Relaxed structures from a DFT study of an O vacancy near the interface of amorphous Al2O3 on amorphous InGaZn4O7

They can include metastable forms and reference structures, such as a clean host or a free molecule. Learned potentials proposed many of the starting structures, and made any amorphous part.

A reaction's end (Al52Ga11H2In11O154Zn44, charge +2), relaxed in r2SCAN:
274
Lattice="11 0 0 0 11 0 0 0 25.5228" pbc="T T T"
Al 3.647 1.383 0.029
Zn 3.096 4.366 0.176
O 8.593 7.764 0.219
Zn 0.548 1.309 0.252
Al 10.7 4.578 0.35
Zn 5.085 8.694 0.375
Ga 6.646 0.495 0.524
Zn 2.204 7.088 0.477
Zn 10.55 7.95 0.472
O 6.962 9.705 0.593
In 7.746 5.819 0.789
O 3.216 8.889 0.796
O 5.998 7.11 1.308
Zn 8.617 2.273 1.475
O 2.97 5.649 1.478
O 4.001 1.957 1.68
O 10.417 1.561 1.856
O 7.696 3.966 2.064
O 10.82 4.486 2.143
O 0.877 7.639 2.115
In 7.751 8.46 2.142
O 6.88 1.333 2.154
Zn 4.508 6.508 2.418
In 5.712 3.112 2.514
Zn 1.293 5.737 2.646
O 8.639 6.576 2.609
Zn 2.409 8.956 2.682
Zn 10.764 10.893 2.844
O 9.545 9.37 2.944
O 1.699 10.733 2.912
Ga 3.06 0.991 3.04
Zn 0.33 2.78 3.186
O 4.858 4.851 3.359
Zn 10.511 7.741 3.624
O 3.808 7.893 3.622
In 8.94 4.801 3.701
O 6.943 9.551 3.668
O 2.179 2.48 3.76
O 4.397 10.995 3.787
Zn 6.321 0.533 3.886
O 5.489 2.446 4.494
O 1.929 5.485 4.474
Zn 5.274 8.905 4.498
Ga 8.666 10.018 4.611
O 10.205 3.355 4.72
O 10.295 0.165 4.802
In 3.353 3.861 4.784
Zn 5.728 5.739 4.899
O 0.93 8.387 4.895
O 9.961 6.276 5.029
Zn 2.604 7.318 5.108
O 7.555 5.002 5.304
O 7.682 0.418 5.365
Zn 0.955 10.312 5.412
O 6.362 7.384 5.589
Zn 4.328 0.558 5.687
O 8.97 8.607 5.732
In 0.365 4.823 5.795
Zn 9.455 1.57 5.943
Ga 8.137 6.869 5.94
O 4.654 4.654 6.138
O 2.478 0.268 6.166
In 6.469 3.227 6.25
O 5.068 9.778 6.208
O 1.875 3.589 6.645
In 10.741 7.934 6.692
O 3.301 7.74 6.84
Zn 6.66 10.811 6.945
O 5.426 1.448 7.069
Zn 1.584 1.649 7.076
O 8.228 2.453 7.165
Zn 5.416 8.192 7.302
O 0.612 6.156 7.449
O 0.788 9.553 7.413
Zn 2.904 9.62 7.396
O 10.751 1.501 7.579
O 8.814 6.945 7.732
Zn 4.708 5.116 8.03
O 6.267 4.027 8.249
Zn 2.398 6.803 8.232
O 6.774 9.566 8.412
Ga 2.007 3.852 8.529
Zn 4.274 1.194 8.607
Zn 9.748 2.873 8.557
O 5.627 6.753 8.55
Zn 0.084 10.868 8.65
Zn 7.037 2.345 8.829
O 2.598 2.134 8.883
Zn 7.31 5.62 8.911
O 3.885 10.307 8.929
Zn 10.261 5.726 8.974
O 3.132 5.142 9.144
In 8.377 8.521 9.241
O 8.812 4.474 9.333
O 0.417 4.006 9.401
O 9.559 10.168 9.679
O 2.337 7.773 9.828
O 5.731 1.381 9.953
O 8.606 2.049 10.078
Zn 5.711 10.221 10.076
O 10.422 7.185 10.232
O 1.194 10.991 10.254
O 7.539 7.052 10.442
Zn 5.534 7.278 10.411
In 2.865 9.62 10.698
Ga 8.591 0.378 10.822
In 2.167 1.712 10.988
Ga 1.07 7.29 11.039
Ga 8.446 3.685 11.113
Zn 3.47 5.117 11.245
O 4.778 8.843 11.248
O 6.62 3.918 11.322
O 7.246 10.275 11.28
Ga 5.43 2.486 11.387
Zn 0.432 4.404 11.374
Zn 10.819 10.021 11.426
O 3.725 3.196 11.507
O 3.509 0.327 11.807
O 9.63 4.951 11.823
Zn 8.992 6.944 11.76
O 4.946 6.14 11.946
O 1.702 5.793 12.02
O 1.208 8.828 12.041
O 9.779 0.429 12.208
O 0.736 2.671 12.155
O 9.417 8.649 12.639
Zn 6.481 5.308 12.759
O 8.458 2.651 12.865
Zn 4.743 7.841 12.983
Zn 7.761 9.576 13.009
O 5.656 1.623 13.111
Ga 10.191 2.001 13.139
Al 4.139 0.54 13.41
O 8.012 6.228 13.597
Zn 0.021 8.588 13.686
Zn 9.676 5.277 13.781
O 3.009 7.538 13.854
Zn 4.314 3.281 14.03
Al 1.997 6.086 13.998
Ga 7.117 2.43 14.097
Zn 1.587 2.685 14.135
O 6.353 8.311 14.092
O 2.722 4.443 14.197
O 0.21 6.666 14.2
O 3.216 1.674 14.288
O 6.187 4.078 14.315
O 4.236 9.982 14.312
O 0.225 1.244 14.407
O 10.512 3.711 14.372
O 7.217 10.635 14.576
O 1.242 9.617 14.836
Al 2.866 8.922 14.92
Al 7.59 7.308 14.955
Al 5.798 9.753 15.22
Al 0.369 10.994 15.545
O 7.794 1.89 15.745
O 9.069 7.814 15.825
Al 8.133 0.183 15.947
O 9.714 10.417 15.947
Al 5.891 4.774 16.037
O 4.36 5.721 15.973
O 1.817 6.032 15.959
Al 0.164 6.714 16.029
O 4.583 3.267 16.137
Al 10.74 3.766 16.091
Al 2.959 4.463 16.102
O 1.485 3.27 16.232
O 6.875 6.357 16.241
O 5.322 0.165 16.521
O 10.086 5.409 16.565
O 3.197 8.418 16.572
O 6.374 8.898 16.672
O 7.368 4.137 16.985
Al 9.73 8.962 16.96
O 0.895 0.523 17.061
Al 4.82 1.789 17.064
O 0.327 8.186 17.064
O 9.842 2.842 17.224
Al 3.509 6.527 17.362
Al 1.599 2 17.488
Al 7.943 2.516 17.51
Al 8.504 5.389 17.494
O 7.731 0.021 17.701
Al 6.432 7.469 17.78
Al 1.919 8.656 17.794
O 3.267 1.537 17.904
O 3.061 4.763 17.882
Al 6.07 10.251 17.93
O 6.14 2.313 18.197
O 5.023 6.578 18.407
O 7.781 6.612 18.583
O 2.428 7.217 18.617
O 9.451 9.403 18.669
O 2.189 10.025 18.834
O 1.079 2.947 18.893
O 8.771 1.895 19.09
Al 10.174 3.067 19.067
O 9.155 4.568 19.065
O 5.993 8.839 19.05
Al 8.923 0.129 19.211
Al 3.288 0.347 19.212
O 5.042 0.101 19.299
Al 2.473 4.181 19.391
Al 5.707 3.118 19.686
O 3.9 3.14 20.029
Al 5.188 5.966 20.048
O 6.435 4.707 20.061
O 1.154 5.291 20.064
Al 8.18 5.599 20.132
Al 9.974 8.461 20.057
O 0.703 8.391 20.171
O 10.654 0.224 20.257
Al 2.027 6.971 20.32
Al 1.164 10.125 20.402
O 9.355 6.931 20.502
Al 5.002 8.71 20.507
O 7.738 10.829 20.546
O 3.579 5.634 20.64
O 2.425 0.431 20.777
Al 6.078 0.367 20.789
O 10.526 3.014 20.926
O 3.296 8.378 20.984
O 5.825 2.071 21.115
O 5.843 7.228 21.155
Al 0.596 4.324 21.385
Al 10.744 1.408 21.64
O 9.445 9.134 21.647
O 5.308 10.013 21.65
Al 4.134 2.642 21.767
O 2.23 3.715 22.018
O 8.335 5.511 22.068
O 1.841 6.657 22.146
Al 9.028 7.259 22.214
Al 8.388 10.491 22.202
O 0.929 10.064 22.361
O 9.267 1.089 22.542
Al 3.287 5.353 22.471
Al 2.333 0.311 22.569
O 4.711 4.092 22.706
Al 2.953 8.092 22.749
O 3.924 1.177 22.779
O 1.056 1.618 22.931
O 6.844 0.337 23.023
O 10.837 4.759 22.952
Al 5.917 7.358 22.971
O 7.633 7.765 23.138
O 4.216 6.848 23.177
O 7.637 3.33 23.336
Al 9.049 4.518 23.291
O 10.442 7.479 23.295
Al 10.601 9.302 23.375
Al 5.07 10.622 23.36
O 3.254 9.862 23.484
Al 7.953 1.608 23.586
Al 1.637 3.236 23.725
Al 0.847 6.37 23.676
Al 6.071 4.049 23.787
O 8.928 9.913 23.885
O 2.249 5.085 24.045
O 5.758 8.898 24.062
O 6.313 5.789 24.327
O 1.95 7.874 24.256
Al 7.693 8.862 24.579
O 3.088 2.797 24.734
H 5.539 6.003 24.876
Al 2.13 9.61 25.008
O 5.059 0.427 25.088
O 9.089 4.72 25.093
O 0.3 9.573 25.086
O 0.476 3.169 25.152
O 8.036 1.466 25.315
H 5.687 3.512 25.325
O 0.355 6.151 25.45
O 2.197 0.373 25.477

A reaction's end (Al52Ga11H2In11O154Zn44, charge +2), relaxed in r2SCAN:
274
Lattice="11 0 0 0 11 0 0 0 25.5228" pbc="T T T"
Al 3.627 1.367 0.06
Zn 3.555 4.42 0.128
Zn 0.531 1.331 0.246
O 8.582 7.752 0.201
Al 10.711 4.58 0.35
Zn 2.224 7.029 0.412
Zn 5.082 8.667 0.384
Ga 6.637 0.526 0.511
Zn 10.54 7.93 0.52
O 7 9.746 0.585
H 5.227 4.182 0.651
In 7.717 5.808 0.783
O 3.21 8.88 0.784
O 6.024 7.127 1.307
Zn 8.596 2.299 1.451
O 2.961 5.654 1.464
O 3.96 1.885 1.709
O 10.396 1.57 1.837
O 6.855 1.397 2.115
O 7.734 3.999 2.061
O 10.835 4.485 2.133
O 0.858 7.627 2.101
In 7.74 8.466 2.142
In 5.649 3.226 2.404
Zn 4.487 6.521 2.393
Zn 1.33 5.719 2.619
O 8.664 6.595 2.593
Zn 2.373 8.931 2.664
Zn 10.747 10.903 2.833
O 9.538 9.374 2.94
O 1.682 10.716 2.94
Ga 3.044 0.974 3.073
Zn 0.329 2.79 3.181
O 4.822 4.923 3.42
Zn 10.501 7.731 3.603
O 3.805 7.922 3.609
O 6.933 9.59 3.65
In 8.932 4.819 3.699
O 4.404 0.005 3.826
O 2.164 2.47 3.796
Zn 6.315 0.626 3.861
O 5.518 2.513 4.418
O 1.922 5.492 4.472
Zn 5.25 8.972 4.477
Ga 8.647 10.03 4.601
O 10.197 3.369 4.714
O 10.284 0.175 4.794
In 3.365 3.877 4.766
Zn 5.699 5.785 4.927
O 0.929 8.392 4.875
O 9.958 6.296 5.037
Zn 2.61 7.324 5.088
O 7.547 5.04 5.305
O 7.67 0.439 5.355
Zn 0.956 10.318 5.378
O 6.357 7.422 5.596
Zn 4.316 0.565 5.703
O 8.955 8.631 5.745
In 0.364 4.831 5.784
Zn 9.444 1.58 5.927
Ga 8.127 6.887 5.935
O 2.465 0.271 6.172
In 6.464 3.254 6.217
O 4.647 4.648 6.16
O 5.05 9.784 6.227
O 1.862 3.597 6.653
In 10.744 7.938 6.659
O 3.292 7.738 6.832
Zn 6.655 10.814 6.926
O 5.423 1.473 7.049
Zn 1.566 1.663 7.054
O 8.224 2.476 7.146
Zn 5.402 8.188 7.289
O 0.608 6.163 7.449
O 0.786 9.547 7.409
Zn 2.9 9.621 7.387
O 10.741 1.501 7.58
O 8.802 6.942 7.732
Zn 4.71 5.113 8.042
O 6.278 4.037 8.245
Zn 2.393 6.806 8.226
O 6.779 9.595 8.416
Zn 9.742 2.88 8.541
Ga 2.004 3.856 8.526
Zn 4.271 1.197 8.586
O 5.625 6.762 8.55
Zn 0.081 10.864 8.638
Zn 7.034 2.344 8.799
O 2.604 2.143 8.893
Zn 7.32 5.63 8.887
O 3.884 10.313 8.927
Zn 10.268 5.73 8.962
O 3.131 5.141 9.156
In 8.376 8.522 9.207
O 8.819 4.48 9.331
O 0.419 4.006 9.408
O 9.559 10.16 9.688
O 2.359 7.763 9.836
O 5.727 1.388 9.937
O 8.602 2.048 10.067
Zn 5.717 10.228 10.07
O 10.434 7.176 10.239
O 1.197 10.988 10.246
O 7.545 7.066 10.436
Zn 5.54 7.287 10.406
In 2.871 9.621 10.69
Ga 8.591 0.38 10.818
In 2.173 1.711 10.979
Ga 1.083 7.284 11.036
Ga 8.45 3.684 11.096
Zn 3.48 5.119 11.228
O 6.627 3.914 11.329
O 4.785 8.849 11.254
O 7.228 10.313 11.307
Ga 5.443 2.48 11.377
Zn 0.435 4.401 11.368
Zn 10.827 10.02 11.41
O 3.742 3.198 11.557
Zn 8.999 6.943 11.743
O 3.5 0.324 11.819
O 9.632 4.945 11.823
O 4.954 6.141 11.944
O 1.709 5.788 12.025
O 1.205 8.823 12.039
O 9.786 0.421 12.203
O 0.749 2.669 12.161
O 9.403 8.632 12.663
Zn 6.49 5.31 12.752
O 8.464 2.641 12.858
Zn 4.75 7.838 12.979
Zn 7.761 9.583 13.01
O 5.66 1.619 13.11
Ga 10.197 1.994 13.13
Al 4.146 0.533 13.415
O 8.018 6.215 13.61
Zn 0.026 8.573 13.673
Zn 9.684 5.268 13.772
O 3.016 7.53 13.853
Zn 4.31 3.283 13.965
Al 2.001 6.08 13.982
Ga 7.121 2.428 14.085
Zn 1.597 2.666 14.127
O 6.346 8.284 14.129
O 2.723 4.438 14.198
O 0.221 6.652 14.208
O 3.232 1.664 14.312
O 6.194 4.075 14.314
O 4.243 9.975 14.323
O 0.227 1.234 14.404
O 10.506 3.698 14.373
O 7.21 10.616 14.591
O 1.243 9.598 14.837
Al 2.871 8.913 14.917
Al 7.612 7.3 14.96
Al 5.798 9.729 15.241
Al 0.37 10.977 15.532
O 7.78 1.883 15.744
O 9.09 7.795 15.842
Al 8.13 0.177 15.95
O 9.712 10.411 15.947
Al 5.89 4.748 16.031
O 4.385 5.721 15.963
O 1.837 6.029 15.971
Al 0.174 6.702 16.034
O 4.581 3.262 16.12
Al 10.734 3.746 16.089
Al 2.97 4.445 16.081
O 1.484 3.255 16.225
O 6.947 6.331 16.282
O 5.316 0.142 16.548
O 10.083 5.396 16.564
O 3.216 8.408 16.57
O 6.404 8.893 16.702
Al 4.805 1.778 17.035
O 7.348 4.114 17.013
Al 9.752 8.959 16.956
O 0.901 0.491 17.052
O 0.344 8.175 17.078
O 9.839 2.814 17.222
Al 3.506 6.51 17.34
Al 8.463 5.411 17.437
Al 1.6 1.972 17.467
Al 7.943 2.493 17.515
O 7.731 0.045 17.712
Al 6.428 7.468 17.8
Al 1.942 8.655 17.799
O 3.269 1.528 17.903
O 3.071 4.746 17.864
Al 6.073 10.259 17.967
O 6.111 2.321 18.189
O 5.061 6.491 18.396
O 7.772 6.599 18.634
O 2.46 7.212 18.617
O 9.434 9.386 18.662
O 2.217 10.027 18.833
O 1.072 2.926 18.868
O 9.159 4.562 19.036
O 8.762 1.905 19.11
Al 10.179 3.055 19.066
O 5.936 8.816 19.056
Al 8.922 0.133 19.223
Al 3.305 0.353 19.232
Al 2.438 4.153 19.345
O 5.063 0.123 19.354
Al 5.62 3.065 19.671
O 3.85 3.123 20.026
Al 9.999 8.46 20.041
O 1.162 5.265 20.053
Al 8.306 5.653 20.093
Al 5.156 5.995 20.064
O 10.652 0.223 20.246
O 0.72 8.399 20.151
Al 2.045 6.958 20.318
O 6.383 4.655 20.351
Al 1.17 10.131 20.396
Al 4.983 8.721 20.54
O 7.726 10.832 20.539
O 3.558 5.669 20.635
O 9.462 6.9 20.561
O 2.408 0.434 20.78
Al 6.087 0.385 20.887
O 10.556 3.016 20.929
O 3.275 8.393 20.983
O 5.83 2.118 21.134
O 5.83 7.221 21.179
Al 0.635 4.318 21.403
O 9.402 9.129 21.593
Al 10.762 1.404 21.654
O 5.293 10.001 21.681
Al 4.085 2.686 21.804
O 8.206 5.472 22.008
O 2.266 3.722 22.062
O 1.825 6.66 22.14
Al 9.034 7.378 22.218
Al 8.398 10.497 22.191
Al 6.565 4.472 22.331
O 0.902 10.081 22.371
O 9.281 1.067 22.536
Al 3.306 5.387 22.485
Al 2.327 0.326 22.58
O 4.795 4.17 22.554
O 3.927 1.179 22.747
Al 2.921 8.122 22.748
O 1.077 1.64 22.937
O 10.817 4.86 22.897
O 6.831 0.362 22.951
Al 5.894 7.368 23.03
O 7.76 3.332 23.058
O 7.623 7.8 23.125
O 4.179 6.904 23.182
Al 9.095 4.535 23.298
O 10.431 7.523 23.299
Al 5.045 10.627 23.381
Al 7.927 1.655 23.517
Al 10.623 9.334 23.451
O 3.236 9.876 23.488
Al 0.836 6.391 23.666
Al 1.719 3.256 23.803
O 6.395 5.688 23.85
O 8.931 9.919 23.87
O 2.315 5.101 24.078
O 5.761 8.917 24.086
O 1.908 7.903 24.241
H 5.602 5.328 24.269
Al 7.695 8.879 24.592
O 3.158 2.799 24.748
Al 2.118 9.614 25.033
O 5.046 0.434 25.079
O 0.454 3.177 25.108
O 9.084 4.715 25.077
O 0.287 9.584 25.139
O 7.951 1.574 25.249
O 0.337 6.154 25.419
O 2.169 0.381 25.458

A reaction's end (Al52Ga11H2In11O154Zn44, charge +2), relaxed in r2SCAN:
274
Lattice="11 0 0 0 11 0 0 0 25.5228" pbc="T T T"
Zn 0.511 1.328 0.131
O 8.521 7.677 0.167
Al 10.674 4.606 0.349
In 7.475 5.777 0.364
Zn 2.165 7.073 0.437
Zn 5.064 8.683 0.447
Ga 6.656 0.523 0.524
Zn 10.484 7.881 0.536
O 7.041 9.75 0.599
H 5.192 4.063 0.758
O 3.186 8.944 0.775
O 6.015 7.129 1.343
O 3.693 1.718 1.433
Zn 8.611 2.381 1.363
H 3.179 2.539 1.423
O 2.998 5.686 1.416
O 10.402 1.604 1.755
O 7.787 4.142 1.946
O 6.828 1.481 2.087
O 10.84 4.509 2.127
O 0.88 7.609 2.088
In 7.734 8.399 2.135
Zn 4.459 6.56 2.408
In 5.819 3.399 2.452
Zn 1.356 5.716 2.609
O 8.885 6.752 2.712
Zn 2.327 8.92 2.653
O 1.621 10.708 2.828
Zn 10.692 10.95 2.778
O 9.497 9.452 2.885
Ga 2.976 0.908 3.038
Zn 0.318 2.8 3.133
O 4.797 4.979 3.45
O 2.222 2.524 3.617
In 8.981 4.896 3.635
Zn 10.45 7.762 3.565
O 3.78 7.959 3.614
O 6.901 9.592 3.605
O 4.396 0.065 3.765
Zn 6.315 0.653 3.82
O 5.547 2.556 4.366
O 1.917 5.481 4.47
Zn 5.269 8.953 4.47
Ga 8.626 10.037 4.553
O 10.198 3.37 4.664
O 10.273 0.201 4.763
In 3.367 3.876 4.76
O 0.89 8.383 4.836
Zn 5.676 5.812 4.966
Zn 2.579 7.328 5.079
O 7.53 5.039 5.22
O 9.954 6.253 5.171
O 7.653 0.448 5.315
Zn 0.88 10.298 5.397
O 6.364 7.435 5.618
Zn 4.293 0.557 5.668
O 8.96 8.63 5.686
In 0.361 4.798 5.796
Zn 9.444 1.592 5.9
Ga 8.14 6.881 5.912
O 2.433 0.261 6.111
In 6.483 3.267 6.197
O 4.646 4.63 6.17
O 5.04 9.798 6.195
O 1.874 3.566 6.627
In 10.732 7.893 6.641
O 3.284 7.745 6.815
Zn 6.645 10.837 6.894
O 5.4 1.492 6.992
Zn 1.575 1.633 7.074
O 8.23 2.47 7.133
Zn 5.399 8.216 7.295
O 0.763 9.529 7.385
Zn 2.883 9.624 7.362
O 0.636 6.143 7.47
O 10.739 1.491 7.57
O 8.793 6.97 7.73
Zn 4.731 5.115 8.05
O 6.313 4.059 8.225
Zn 2.407 6.808 8.224
O 6.765 9.625 8.397
Zn 9.76 2.874 8.544
Ga 2.02 3.852 8.508
O 5.628 6.778 8.547
Zn 4.29 1.199 8.562
Zn 0.073 10.848 8.629
Zn 7.056 2.371 8.8
O 2.612 2.132 8.867
Zn 7.348 5.653 8.876
O 3.877 10.317 8.896
Zn 10.297 5.727 8.973
O 3.143 5.135 9.146
In 8.357 8.543 9.19
O 8.839 4.484 9.326
O 0.441 3.985 9.408
O 9.555 10.162 9.685
O 2.384 7.757 9.839
O 5.739 1.402 9.916
O 8.613 2.056 10.071
Zn 5.722 10.244 10.07
O 10.46 7.168 10.249
O 1.199 10.987 10.231
O 7.557 7.078 10.428
Zn 5.546 7.287 10.407
In 2.878 9.627 10.674
Ga 8.599 0.387 10.823
In 2.175 1.714 10.964
Ga 1.107 7.284 11.043
Ga 8.461 3.693 11.101
Zn 3.492 5.119 11.231
O 4.795 8.859 11.243
O 6.637 3.918 11.328
O 7.233 10.324 11.31
Ga 5.448 2.485 11.37
Zn 0.448 4.405 11.371
Zn 10.83 10.013 11.407
O 3.744 3.197 11.518
Zn 9.014 6.953 11.734
O 3.517 0.332 11.794
O 9.643 4.95 11.826
O 4.965 6.147 11.946
O 1.726 5.788 12.036
O 1.222 8.829 12.034
O 9.803 0.428 12.197
O 0.757 2.669 12.156
O 9.416 8.644 12.654
Zn 6.5 5.311 12.76
O 8.475 2.648 12.872
Zn 4.756 7.851 12.977
Zn 7.764 9.581 13.014
O 5.67 1.624 13.103
Ga 10.207 1.999 13.129
Al 4.152 0.541 13.399
O 8.028 6.226 13.612
Zn 0.035 8.58 13.673
Zn 9.699 5.288 13.779
O 3.029 7.542 13.864
Zn 4.327 3.278 14.001
Al 2.022 6.087 13.997
Ga 7.131 2.424 14.098
Zn 1.599 2.685 14.13
O 6.353 8.296 14.123
O 2.741 4.442 14.211
O 0.241 6.667 14.228
O 3.23 1.674 14.282
O 6.201 4.074 14.32
O 4.25 9.991 14.315
O 0.224 1.257 14.418
O 10.539 3.726 14.377
O 7.222 10.616 14.602
O 1.247 9.618 14.82
Al 2.875 8.935 14.918
Al 7.611 7.309 14.966
Al 5.796 9.742 15.245
Al 0.381 10.992 15.535
O 7.778 1.88 15.767
O 9.072 7.827 15.856
Al 8.134 0.176 15.968
Al 5.902 4.752 16.041
O 4.395 5.72 15.976
O 1.863 6.038 15.987
O 9.727 10.433 15.967
O 4.598 3.252 16.143
Al 10.756 3.761 16.095
Al 2.987 4.441 16.1
Al 0.206 6.713 16.056
O 1.502 3.257 16.245
O 6.949 6.333 16.281
O 5.332 0.155 16.557
O 10.1 5.414 16.576
O 3.214 8.452 16.576
O 6.351 8.876 16.705
O 0.948 0.488 17.047
O 7.358 4.117 17.007
Al 9.762 8.974 16.968
Al 4.832 1.782 17.086
O 0.359 8.2 17.078
O 9.85 2.831 17.221
Al 3.503 6.517 17.346
Al 8.474 5.409 17.449
Al 1.626 1.973 17.492
Al 7.953 2.51 17.53
O 7.734 -0.001 17.724
Al 6.428 7.457 17.809
Al 1.953 8.705 17.816
O 3.291 1.53 17.947
O 3.084 4.748 17.877
Al 6.069 10.234 17.971
O 6.137 2.326 18.247
O 5.053 6.5 18.412
O 7.757 6.576 18.639
O 2.448 7.233 18.602
O 9.471 9.39 18.682
O 1.087 2.921 18.896
O 2.221 10.062 18.889
O 9.148 4.552 19.038
O 8.79 1.879 19.097
Al 10.188 3.059 19.057
O 5.988 8.8 19.085
Al 8.928 0.112 19.227
O 5.08 0.097 19.347
Al 3.326 0.371 19.297
Al 2.479 4.171 19.374
Al 5.641 3.031 19.756
O 1.161 5.277 20.03
O 3.856 3.097 20.059
Al 8.275 5.627 20.109
Al 5.179 5.941 20.065
Al 10.028 8.458 20.061
O 0.747 8.412 20.184
O 10.698 0.233 20.282
Al 2.05 6.968 20.302
O 6.401 4.617 20.369
O 9.439 6.905 20.54
Al 1.21 10.143 20.466
O 3.558 5.629 20.601
Al 5.029 8.647 20.56
O 7.746 10.812 20.558
Al 6.091 0.321 20.868
O 2.501 0.418 20.901
O 10.509 3.049 20.918
O 3.311 8.355 20.955
O 5.738 2.012 21.204
O 5.852 7.145 21.205
Al 0.641 4.315 21.365
Al 10.72 1.442 21.645
O 9.464 9.13 21.62
O 5.306 9.961 21.686
Al 4.037 2.676 21.852
O 2.269 3.729 22.048
O 8.242 5.483 22.035
O 1.83 6.666 22.109
Al 9.023 7.349 22.21
Al 8.416 10.458 22.215
O 0.929 10.063 22.448
O 9.252 1.063 22.526
Al 3.314 5.392 22.458
O 4.776 4.16 22.582
Al 6.532 4.548 22.561
Al 2.26 0.339 22.723
Al 2.951 8.102 22.72
O 1.005 1.708 22.905
O 10.872 4.812 22.895
O 6.846 0.276 22.997
O 3.82 1.282 23.032
O 7.748 3.318 23.052
Al 5.923 7.264 23.107
O 7.615 7.893 23.056
O 4.184 6.88 23.159
Al 9.137 4.484 23.25
O 10.421 7.484 23.295
Al 5.133 10.439 23.421
Al 7.896 1.635 23.499
Al 10.621 9.292 23.468
O 3.32 9.807 23.456
Al 0.85 6.397 23.648
Al 1.634 3.352 23.788
O 8.965 9.917 23.905
O 2.293 5.156 24.038
O 6.442 5.708 23.972
O 1.921 7.888 24.213
O 5.775 8.828 24.157
Al 7.705 8.881 24.591
O 3.052 2.941 24.821
O 2.098 0.391 25.016
Al 3.626 1.338 25.04
O 9.091 4.689 25.019
Al 2.107 9.571 24.968
O 5.082 0.344 25.073
O 0.404 3.201 25.105
O 7.935 1.587 25.232
O 0.281 9.512 25.176
O 0.331 6.158 25.407
Zn 3.648 4.618 25.471
